Relaxed crystal structures

NbV3O8 (Amm2), relaxed in r2SCAN+U:
{"group": "Amm2", "cell": {"a": 6.02, "b": 6.413, "c": 6.53}, "sites": [["Nb", "2a", 0, 0, 0], ["V", "2b", 0.5, 0, 0.0383], ["V", "4c", 0.2567, 0, 0.5112], ["O", "4c", 0.2479, 0, 0.2393], ["O", "4c", 0.2508, 0, 0.831], ["O", "4d", 0, 0.1947, 0.5417], ["O", "4e", 0.5, 0.1938, 0.5357]]}
